Relaxed structures from a DFT study of Ni(iPr-amd)2 adsorbed on Al/Ni-terminated NiAl(110) precovered with 0.6 iPr-amd per nm²

They can include metastable forms and reference structures, such as a clean host or a free molecule. Learned potentials proposed many of the starting structures, and made any amorphous part.

A slab (Al56C24H51N6Ni57), relaxed in rev-vdW-DF2 with the first 56 atoms held:
194
Lattice="14.112 0 0 -4.704 11.6418 0 0 0 30" pbc="T T F"
Ni 0 0 6
Ni 7.056 0 6
Al 4.704 0.832 6
Al 11.76 0.832 6
Ni 2.352 1.663 6
Ni 9.408 1.663 6
Al 0 2.495 6
Al 7.056 2.495 6
Ni 4.704 3.326 6
Ni 11.76 3.326 6
Al 2.352 4.158 6
Al 9.408 4.158 6
Ni 0 4.989 6
Ni 7.056 4.989 6
Al -2.352 5.821 6
Al 4.704 5.821 6
Ni 2.352 6.652 6
Ni 9.408 6.652 6
Al 0 7.484 6
Al 7.056 7.484 6
Ni -2.352 8.316 6
Ni 4.704 8.316 6
Al 2.352 9.147 6
Al 9.408 9.147 6
Ni 0 9.979 6
Ni 7.056 9.979 6
Al -2.352 10.81 6
Al 4.704 10.81 6
Ni 3.528 0 8.037
Ni 10.584 0 8.037
Al 1.176 0.832 8.037
Al 8.232 0.832 8.037
Ni 5.88 1.663 8.037
Ni 12.936 1.663 8.037
Al 3.528 2.495 8.037
Al 10.584 2.495 8.037
Ni 1.176 3.326 8.037
Ni 8.232 3.326 8.037
Al -1.176 4.158 8.037
Al 5.88 4.158 8.037
Ni 3.528 4.989 8.037
Ni 10.584 4.989 8.037
Al 1.176 5.821 8.037
Al 8.232 5.821 8.037
Ni -1.176 6.652 8.037
Ni 5.88 6.652 8.037
Al 3.528 7.484 8.037
Al 10.584 7.484 8.037
Ni 1.176 8.316 8.037
Ni 8.232 8.316 8.037
Al -1.176 9.147 8.037
Al 5.88 9.147 8.037
Ni -3.528 9.979 8.037
Ni 3.528 9.979 8.037
Al 1.176 10.81 8.037
Al 8.232 10.81 8.037
Ni 0.002 0.005 10.041
Al 4.688 0.817 10.043
Ni 2.346 1.661 10.032
Ni 9.423 1.657 10.012
Ni 11.768 3.33 10.039
Ni 0.001 4.987 10.046
Ni 2.349 6.646 10.037
Ni -2.341 8.314 10.033
Ni 4.692 8.321 10.016
Al 9.427 9.158 10.044
Ni 0 9.968 10.044
Ni 7.067 9.987 10.027
Ni 2.342 11.63 10.029
Al 11.766 0.834 10.074
Al 0.002 2.498 10.071
Al 7.059 2.494 10.083
Ni 4.725 3.323 10.08
Al 2.354 4.151 10.072
Al 9.419 4.167 10.052
Al -2.35 5.824 10.072
Al 4.698 5.812 10.056
Ni 9.39 6.654 10.077
Al 0.003 7.479 10.073
Al 7.054 7.482 10.085
Al 2.348 9.141 10.078
Al -2.35 10.808 10.069
Al 4.705 10.809 10.068
Ni 7.057 4.988 10.187
Ni 8.307 3.327 11.946
Ni 10.591 -0.001 11.992
Ni 5.834 1.6 11.951
Ni 12.944 1.669 12.001
Ni 1.17 3.324 12.002
Ni 3.545 4.981 11.994
Ni 10.574 4.994 11.995
Ni -1.164 6.646 12.001
Ni 5.813 6.65 11.956
Ni 1.169 8.3 12.01
Ni 8.284 8.37 11.953
Ni -3.526 9.984 11.994
Ni 3.528 9.976 11.995
Ni -1.174 11.633 11.991
Al 8.241 0.826 12.133
Al 5.882 9.15 12.138
Al 1.18 0.832 12.186
Al 3.505 2.487 12.165
Al 10.598 2.49 12.185
Al -1.177 4.159 12.203
Al 1.187 5.809 12.188
Al 3.516 7.486 12.188
Al 10.612 7.487 12.162
Al -1.179 9.145 12.198
Al 1.176 10.784 12.195
Al 8.235 10.829 12.194
Al 5.894 4.143 12.402
Al 8.218 5.832 12.398
H 6.012 2.01 13.972
H 8.271 7.9 14.044
N 6.487 3.97 14.288
N 7.634 5.975 14.286
C 6.197 2.641 14.883
H 3.362 5.283 14.923
H -0.382 6.982 14.947
C 8.008 7.26 14.927
H 5.984 8.035 14.92
H 8.308 2.132 15.022
C 7.1 4.947 14.966
H 11.673 2.699 15.127
H 4.051 2.977 15.088
H 1.848 1.025 15.164
H 10.072 6.665 15.208
H 11.029 4.343 15.3
H -3.101 10.908 15.337
H -1.863 6.112 15.367
H 1.672 6.995 15.373
H 7.192 0.866 15.584
C 7.374 1.953 15.576
H 4.153 6.738 15.573
C 6.857 8.016 15.591
H 13.438 1.316 15.698
C 4.89 2.559 15.667
C 3.463 5.916 15.817
C -0.901 6.456 15.764
C 9.29 7.212 15.758
H 7.168 9.058 15.767
C 1.851 0.19 15.884
H 4.664 1.5 15.865
C 11.278 3.425 15.854
H 9.654 8.239 15.927
H 8.624 11.195 15.9
C 2.104 6.462 16.244
H 2.875 0.093 16.275
H 10.344 3.016 16.273
C -0.077 5.307 16.256
C 13.537 0.497 16.427
N -0.49 4.037 16.455
C 7.247 4.869 16.466
H 7.516 2.27 16.619
H 4.912 3.081 16.634
H 3.904 5.307 16.619
N 1.209 5.361 16.574
H -1.082 7.188 16.569
H 6.535 7.6 16.557
H 8.253 4.497 16.715
H 9.158 6.732 16.739
H 6.505 4.204 16.912
H 7.14 5.855 16.925
C 0.838 0.472 16.999
C 12.294 3.674 16.973
H 2.849 8.329 17.073
H 12.782 0.626 17.216
Ni 1.174 3.586 17.267
C 2.228 7.475 17.389
H 12.456 2.711 17.479
H 11.457 5.608 17.604
N 1.16 1.724 17.686
H 1.241 7.858 17.687
H -3.813 11.295 17.745
C 11.756 4.642 18.036
H 2.698 7.016 18.271
C 2.205 1.85 18.504
N 2.602 3.127 18.503
H 10.87 4.208 18.525
H 4.273 5.341 18.639
H -1.647 11.521 18.611
H -1.595 4.827 18.809
H 5.217 3.854 18.913
C 2.837 0.725 19.278
C 4.467 4.528 19.353
H 1.805 5.446 19.648
H 3.778 1.04 19.744
C 3.183 3.766 19.68
H 2.16 0.354 20.065
H 4.895 4.971 20.265
H 3.446 2.973 20.406
C 2.143 4.671 20.351
H 1.262 4.087 20.655
H 2.563 5.162 21.243

A slab (Al56C24H51N6Ni57), relaxed in rev-vdW-DF2 with the first 56 atoms held:
194
Lattice="14.112 0 0 -4.704 11.6418 0 0 0 30" pbc="T T F"
Ni 0 0 6
Ni 7.056 0 6
Al 4.704 0.832 6
Al 11.76 0.832 6
Ni 2.352 1.663 6
Ni 9.408 1.663 6
Al 0 2.495 6
Al 7.056 2.495 6
Ni 4.704 3.326 6
Ni 11.76 3.326 6
Al 2.352 4.158 6
Al 9.408 4.158 6
Ni 0 4.989 6
Ni 7.056 4.989 6
Al -2.352 5.821 6
Al 4.704 5.821 6
Ni 2.352 6.652 6
Ni 9.408 6.652 6
Al 0 7.484 6
Al 7.056 7.484 6
Ni -2.352 8.316 6
Ni 4.704 8.316 6
Al 2.352 9.147 6
Al 9.408 9.147 6
Ni 0 9.979 6
Ni 7.056 9.979 6
Al -2.352 10.81 6
Al 4.704 10.81 6
Ni 3.528 0 8.037
Ni 10.584 0 8.037
Al 1.176 0.832 8.037
Al 8.232 0.832 8.037
Ni 5.88 1.663 8.037
Ni 12.936 1.663 8.037
Al 3.528 2.495 8.037
Al 10.584 2.495 8.037
Ni 1.176 3.326 8.037
Ni 8.232 3.326 8.037
Al -1.176 4.158 8.037
Al 5.88 4.158 8.037
Ni 3.528 4.989 8.037
Ni 10.584 4.989 8.037
Al 1.176 5.821 8.037
Al 8.232 5.821 8.037
Ni -1.176 6.652 8.037
Ni 5.88 6.652 8.037
Al 3.528 7.484 8.037
Al 10.584 7.484 8.037
Ni 1.176 8.316 8.037
Ni 8.232 8.316 8.037
Al -1.176 9.147 8.037
Al 5.88 9.147 8.037
Ni -3.528 9.979 8.037
Ni 3.528 9.979 8.037
Al 1.176 10.81 8.037
Al 8.232 10.81 8.037
Ni 7.06 0.004 10.037
Ni 9.406 1.663 10.045
Ni 11.758 3.325 10.034
Ni -0.017 4.995 10.016
Ni 7.066 4.993 10.028
Al 4.723 5.836 10.043
Ni 9.407 6.648 10.043
Ni 2.362 6.663 10.028
Ni -2.363 8.306 10.028
Ni 4.705 8.326 10.046
Al 9.389 9.136 10.046
Ni 0.012 9.971 10.017
Ni 7.045 9.979 10.034
Ni 0.018 0 10.081
Al 4.711 0.838 10.057
Al 11.759 0.827 10.07
Al -0.01 2.487 10.053
Al 7.055 2.5 10.068
Ni 4.683 3.328 10.084
Al 2.348 4.158 10.083
Al 9.409 4.157 10.069
Al 11.755 5.818 10.076
Al -0.001 7.484 10.069
Al 7.056 7.487 10.069
Al 2.356 9.152 10.077
Al -2.351 10.809 10.082
Al 4.702 10.814 10.073
Ni 2.35 1.662 10.184
Ni 1.101 3.329 11.947
Ni 3.58 5.051 11.948
Ni 10.571 0.002 12.001
Ni 5.871 1.671 11.991
Ni 12.951 1.657 11.993
Ni 8.245 3.324 11.994
Ni 10.577 4.981 12.003
Ni -1.182 6.651 11.994
Ni 5.882 6.662 11.993
Ni 1.177 8.318 11.995
Ni 8.229 8.31 11.996
Ni -3.579 9.927 11.954
Ni 3.534 9.989 12.007
Ni -1.112 11.633 11.952
Al 1.17 5.827 12.134
Al -1.179 9.142 12.145
Al 8.223 0.836 12.193
Al 10.599 2.487 12.167
Al -1.192 4.159 12.205
Al 5.914 4.166 12.154
Al 8.229 5.82 12.192
Al 3.529 7.508 12.195
Al 10.581 7.466 12.197
Al 5.882 9.15 12.208
Al 1.188 10.81 12.192
Al 8.201 10.806 12.162
Al 1.192 0.822 12.395
Al 3.518 2.495 12.375
H 3.458 4.628 13.929
H -3.65 10.442 14.06
N 1.743 0.706 14.288
N 2.937 2.681 14.255
H 9.325 3.346 14.785
C 3.302 3.991 14.844
H 5.418 3.493 14.937
C -3.374 11.08 14.938
C 2.321 1.717 14.953
H -1.335 10.333 15
H 7.778 1 15.145
H 1.219 4.56 15.124
H 13.387 0.096 15.212
H 7.713 5.526 15.3
H 9.785 1.724 15.359
H 1.174 11.12 15.386
C 4.654 4.001 15.549
C 2.195 4.718 15.609
H 2.405 5.8 15.59
C -2.247 10.297 15.616
H 5.398 1.157 15.742
C 9.595 2.756 15.679
H 4.982 5.043 15.692
H -2.551 9.242 15.709
H 3.539 10.331 15.805
C 9.456 11.18 15.766
H 8.376 7.021 16.005
H 9.068 10.167 15.96
C 6.01 0.313 16.093
H 10.536 3.171 16.07
C 7.485 0.692 16.171
C 7.9 6.057 16.246
C 2.237 1.798 16.457
H 4.645 3.516 16.538
H 9.746 5.058 16.628
H -1.992 10.653 16.624
C 3.65 11.131 16.556
H 4.713 11.409 16.604
H 0.199 0.034 16.736
H 1.303 2.31 16.741
C 8.517 2.827 16.717
H 2.122 4.415 16.662
H 6.923 6.261 16.709
H 2.211 0.804 16.904
H 3.083 2.341 16.89
N 7.697 1.832 17.074
H 0.931 11.638 17.074
C 8.794 5.219 17.169
N 8.214 3.91 17.432
H 3.361 10.731 17.54
H 3.976 6.074 17.69
Ni 6.667 3.072 18.151
H 9.587 6.919 18.27
H -0.572 11.401 18.376
C 9.136 5.936 18.476
H 6.253 6.196 18.61
C 4.144 6.363 18.736
H 4.176 7.462 18.789
N 5.557 4.334 19.043
H 2.005 11.515 18.967
N 5.227 2.193 19.122
H 9.848 5.34 19.064
H 8.24 6.09 19.092
C 5.465 5.773 19.25
H 3.277 6.027 19.325
C 3.944 0.086 19.408
H 2.99 0.634 19.419
C 4.867 3.374 19.65
C 5.088 0.967 19.919
C 6.412 0.205 19.968
H -0.869 10.831 20.037
H 7.217 0.847 20.356
H 1.616 10.963 20.618
H 3.11 2.746 20.722
H 3.376 4.505 20.724
C 5.786 6.213 20.685
H 5.911 7.306 20.725
C 3.875 3.532 20.77
H 4.846 1.248 20.961
H 6.721 5.747 21.029
H 4.988 5.943 21.391
H 4.374 3.458 21.749

A slab (Al56C24H51N6Ni57), relaxed in rev-vdW-DF2 with the first 56 atoms held:
194
Lattice="14.112 0 0 -4.704 11.6418 0 0 0 30" pbc="T T F"
Ni 0 0 6
Ni 7.056 0 6
Al 4.704 0.832 6
Al 11.76 0.832 6
Ni 2.352 1.663 6
Ni 9.408 1.663 6
Al 0 2.495 6
Al 7.056 2.495 6
Ni 4.704 3.326 6
Ni 11.76 3.326 6
Al 2.352 4.158 6
Al 9.408 4.158 6
Ni 0 4.989 6
Ni 7.056 4.989 6
Al -2.352 5.821 6
Al 4.704 5.821 6
Ni 2.352 6.652 6
Ni 9.408 6.652 6
Al 0 7.484 6
Al 7.056 7.484 6
Ni -2.352 8.316 6
Ni 4.704 8.316 6
Al 2.352 9.147 6
Al 9.408 9.147 6
Ni 0 9.979 6
Ni 7.056 9.979 6
Al -2.352 10.81 6
Al 4.704 10.81 6
Ni 3.528 0 8.037
Ni 10.584 0 8.037
Al 1.176 0.832 8.037
Al 8.232 0.832 8.037
Ni 5.88 1.663 8.037
Ni 12.936 1.663 8.037
Al 3.528 2.495 8.037
Al 10.584 2.495 8.037
Ni 1.176 3.326 8.037
Ni 8.232 3.326 8.037
Al -1.176 4.158 8.037
Al 5.88 4.158 8.037
Ni 3.528 4.989 8.037
Ni 10.584 4.989 8.037
Al 1.176 5.821 8.037
Al 8.232 5.821 8.037
Ni -1.176 6.652 8.037
Ni 5.88 6.652 8.037
Al 3.528 7.484 8.037
Al 10.584 7.484 8.037
Ni 1.176 8.316 8.037
Ni 8.232 8.316 8.037
Al -1.176 9.147 8.037
Al 5.88 9.147 8.037
Ni -3.528 9.979 8.037
Ni 3.528 9.979 8.037
Al 1.176 10.81 8.037
Al 8.232 10.81 8.037
Al 11.772 0.841 10.043
Ni 2.342 1.658 10.024
Ni 4.702 3.343 10.016
Ni 11.762 3.33 10.032
Ni 0.003 4.994 10.045
Ni 7.064 4.988 10.042
Ni 2.346 6.649 10.038
Ni 9.409 6.644 10.048
Ni -2.357 8.305 10.033
Ni 4.715 8.298 10.015
Ni 7.07 9.979 10.026
Al -2.366 10.795 10.043
Ni 9.406 11.637 10.04
Al 4.708 0.834 10.081
Ni 9.399 1.644 10.077
Al 0.001 2.498 10.071
Al 7.066 2.5 10.053
Al 2.35 4.157 10.072
Al 9.411 4.152 10.074
Al -2.352 5.818 10.071
Al 4.706 5.82 10.077
Al -0.003 7.485 10.068
Al 7.063 7.482 10.073
Al 2.348 9.141 10.057
Al 9.408 9.138 10.074
Ni 0.012 9.997 10.078
Al 4.706 10.806 10.081
Ni 7.06 -0.001 10.188
Ni 5.906 1.726 11.948
Ni -1.24 11.615 11.947
Ni 10.645 0.026 11.953
Ni 12.932 1.657 11.988
Ni 1.174 3.326 11.999
Ni 8.228 3.304 11.998
Ni 3.526 4.987 11.999
Ni 10.587 4.997 12.001
Ni -1.17 6.638 11.996
Ni 5.891 6.651 12.001
Ni 1.178 8.316 11.99
Ni 8.238 8.306 12.005
Ni 3.522 9.916 11.954
Ni -3.528 9.975 11.992
Al 3.526 2.499 12.144
Al 1.161 0.836 12.177
Al 10.592 2.516 12.162
Al -1.178 4.149 12.182
Al 5.881 4.167 12.196
Al 1.181 5.819 12.206
Al 8.235 5.807 12.2
Al 3.535 7.47 12.172
Al 10.589 7.484 12.201
Al -1.186 9.121 12.153
Al 5.889 9.145 12.152
Al 8.244 10.799 12.196
Al 8.235 0.806 12.41
Al 1.177 10.809 12.384
H -0.8 11.614 13.948
H 10.194 0.354 14.107
N 8.168 0.23 14.306
N 1.205 11.38 14.273
C -0.145 11.568 14.861
C 7.025 0.004 14.967
C 9.493 0.25 14.972
H 4.916 2.054 15.017
H 4.934 9.724 14.992
H -1.191 5.641 15.137
H 3.174 7.985 15.123
H -0.501 9.44 15.073
H 1.201 1.231 15.219
H 4.718 6.548 15.245
H 1.403 8.031 15.206
H 12.73 2.311 15.321
H 9.467 2.403 15.291
H 5.23 4.16 15.329
H -0.641 7.314 15.254
H -0.077 3.514 15.372
C 4.352 1.273 15.548
H 3.29 1.554 15.517
C -0.681 10.367 15.637
C 5.215 10.577 15.63
H 13.917 0.224 15.661
H 6.312 10.57 15.733
C 9.742 1.487 15.838
H 6.655 5.119 15.809
C -1.027 6.468 15.84
C 2.309 7.797 15.778
H -1.77 10.471 15.763
C -0.754 2.91 15.996
C 0.625 0.836 16.071
H 10.812 1.546 16.084
C 5.635 4.83 16.101
C 4.748 6.061 16.242
C 2.308 6.374 16.251
H -2.003 6.762 16.26
N 1.227 5.585 16.427
C 6.982 0.09 16.473
H 4.651 1.284 16.603
H -1.408 3.584 16.565
N 3.381 5.664 16.571
H 2.387 8.494 16.629
H -0.235 10.249 16.636
H 4.795 10.413 16.632
H 1.282 0.18 16.66
H 6.938 1.145 16.783
H 9.184 1.471 16.785
C 0.065 1.997 16.903
H 6.32 7.41 16.894
H 1.407 11.217 16.883
H 3.175 11.297 16.917
H 5.681 4.274 17.049
C -0.062 6.061 16.956
Ni 2.286 4.228 17.224
C 5.332 7.069 17.239
H 4.684 7.951 17.342
H -0.49 5.179 17.457
N 1.122 2.752 17.581
H 0.373 8.115 17.609
H -0.611 1.575 17.677
C 0.072 7.146 18.033
H 5.451 6.618 18.235
C 1.997 2.204 18.429
H 5.834 2.608 18.373
N 3.093 2.961 18.465
H -0.894 7.293 18.539
H 0.815 6.85 18.79
H 5.066 1.103 18.939
H 2.523 0.183 18.971
H 0.776 0.537 19.055
C 1.776 0.95 19.229
C 5.31 2.139 19.219
H 4.864 4.897 19.204
C 4.043 2.926 19.57
C 4.378 4.347 20.021
H 6 2.109 20.077
H 1.878 1.154 20.305
H 3.465 4.892 20.298
H 3.563 2.413 20.426
H 5.059 4.332 20.885

A slab (Al56C24H51N6Ni57), relaxed in rev-vdW-DF2 with the first 56 atoms held:
194
Lattice="14.112 0 0 -4.704 11.6418 0 0 0 30" pbc="T T F"
Ni 0 0 6
Ni 7.056 0 6
Al 4.704 0.832 6
Al 11.76 0.832 6
Ni 2.352 1.663 6
Ni 9.408 1.663 6
Al 0 2.495 6
Al 7.056 2.495 6
Ni 4.704 3.326 6
Ni 11.76 3.326 6
Al 2.352 4.158 6
Al 9.408 4.158 6
Ni 0 4.989 6
Ni 7.056 4.989 6
Al -2.352 5.821 6
Al 4.704 5.821 6
Ni 2.352 6.652 6
Ni 9.408 6.652 6
Al 0 7.484 6
Al 7.056 7.484 6
Ni -2.352 8.316 6
Ni 4.704 8.316 6
Al 2.352 9.147 6
Al 9.408 9.147 6
Ni 0 9.979 6
Ni 7.056 9.979 6
Al -2.352 10.81 6
Al 4.704 10.81 6
Ni 3.528 0 8.037
Ni 10.584 0 8.037
Al 1.176 0.832 8.037
Al 8.232 0.832 8.037
Ni 5.88 1.663 8.037
Ni 12.936 1.663 8.037
Al 3.528 2.495 8.037
Al 10.584 2.495 8.037
Ni 1.176 3.326 8.037
Ni 8.232 3.326 8.037
Al -1.176 4.158 8.037
Al 5.88 4.158 8.037
Ni 3.528 4.989 8.037
Ni 10.584 4.989 8.037
Al 1.176 5.821 8.037
Al 8.232 5.821 8.037
Ni -1.176 6.652 8.037
Ni 5.88 6.652 8.037
Al 3.528 7.484 8.037
Al 10.584 7.484 8.037
Ni 1.176 8.316 8.037
Ni 8.232 8.316 8.037
Al -1.176 9.147 8.037
Al 5.88 9.147 8.037
Ni -3.528 9.979 8.037
Ni 3.528 9.979 8.037
Al 1.176 10.81 8.037
Al 8.232 10.81 8.037
Ni 0.001 0.005 10.042
Al 4.686 0.817 10.042
Ni 2.344 1.661 10.03
Ni 9.422 1.657 10.013
Ni 11.767 3.331 10.039
Ni 0 4.988 10.047
Ni 2.348 6.647 10.038
Ni -2.343 8.314 10.034
Ni 4.69 8.321 10.017
Al 9.426 9.158 10.044
Ni -0.001 9.968 10.043
Ni 7.067 9.987 10.027
Ni 2.342 11.63 10.029
Al 11.765 0.834 10.074
Al 0 2.498 10.071
Al 7.059 2.494 10.083
Ni 4.724 3.324 10.08
Al 2.352 4.152 10.071
Al 9.419 4.167 10.052
Al -2.352 5.824 10.072
Al 4.697 5.813 10.057
Ni 9.389 6.654 10.077
Al 0.002 7.479 10.073
Al 7.053 7.482 10.085
Al 2.346 9.141 10.079
Al -2.352 10.807 10.069
Al 4.704 10.809 10.068
Ni 7.058 4.989 10.187
Ni 5.831 1.598 11.949
Ni 8.307 3.328 11.946
Ni 10.589 0.001 11.992
Ni 12.943 1.669 12
Ni 1.167 3.325 12.001
Ni 3.542 4.981 11.994
Ni 10.573 4.995 11.995
Ni -1.165 6.647 12
Ni 5.81 6.652 11.957
Ni 1.167 8.3 12.01
Ni 8.281 8.371 11.953
Ni -3.527 9.984 11.995
Ni 3.526 9.976 11.995
Ni -1.176 11.633 11.99
Al 8.239 0.826 12.134
Al 5.879 9.153 12.135
Al 1.179 0.832 12.185
Al 3.501 2.486 12.159
Al 10.597 2.491 12.185
Al -1.179 4.158 12.202
Al 1.187 5.808 12.191
Al 3.513 7.484 12.195
Al 10.607 7.487 12.163
Al -1.181 9.145 12.199
Al 1.174 10.783 12.195
Al 8.233 10.829 12.194
Al 5.891 4.145 12.388
Al 8.218 5.832 12.4
H 5.976 2.01 13.959
H 8.202 7.914 14.04
N 6.47 3.967 14.276
N 7.611 5.975 14.281
C 6.151 2.645 14.87
C 7.943 7.271 14.922
H 5.888 7.961 14.894
H 8.245 2.087 15.043
H 4.003 2.983 14.998
C 7.077 4.944 14.959
H -0.564 6.969 14.971
H 11.494 2.658 15.124
H 1.59 1.292 15.193
H -2.007 5.962 15.157
H 10.02 6.743 15.236
H 1.529 6.811 15.183
H -3.205 11.15 15.234
H 10.806 4.281 15.34
H 3.392 5.225 15.318
H 7.092 0.857 15.608
C 7.301 1.939 15.589
C 4.826 2.599 15.624
C 6.76 7.992 15.568
H 13.184 1.284 15.739
C -1.135 6.359 15.689
H 7.026 9.05 15.726
C 1.677 0.407 15.846
H 3.938 6.858 15.774
C 9.212 7.263 15.773
H 4.593 1.551 15.87
C 11.089 3.358 15.87
H 9.539 8.302 15.948
H 8.507 11.156 15.881
C 3.295 6.017 16.075
H 2.711 0.365 16.218
C -0.287 5.252 16.232
C 1.846 6.473 16.192
H 10.172 2.914 16.292
C 13.356 0.453 16.439
N -0.679 3.981 16.47
C 7.218 4.865 16.459
H -1.479 7.029 16.495
H 6.453 7.582 16.54
H 7.441 2.266 16.629
H 4.824 3.176 16.557
N 0.993 5.347 16.561
H 8.227 4.502 16.711
H 9.081 6.779 16.751
H 2.312 8.512 16.776
H 6.484 4.192 16.903
H 7.102 5.849 16.919
C 0.664 0.513 16.991
C 12.107 3.61 16.986
H 3.655 5.627 17.039
C 1.702 7.671 17.14
H 12.606 0.497 17.242
H 0.657 8.009 17.201
Ni 0.961 3.588 17.334
H 12.278 2.646 17.49
H 11.257 5.535 17.616
H -3.898 11.287 17.666
N 0.889 1.726 17.783
C 11.564 4.572 18.05
H 2.036 7.415 18.156
H 10.683 4.132 18.543
H 4.747 4.509 18.468
H 3.354 0.197 18.567
C 1.967 1.839 18.575
N 2.33 3.117 18.621
H -1.787 4.765 18.822
H 5.031 2.835 19.012
H 2.612 5.75 19.245
C 2.654 0.692 19.259
C 4.62 3.811 19.309
H -2.776 11.582 19.595
C 3.14 3.697 19.687
H 3.234 1.034 20.125
C 2.567 5.053 20.093
H 5.208 4.192 20.158
H 1.514 4.956 20.394
H 3.07 3.031 20.569
H 3.137 5.483 20.93
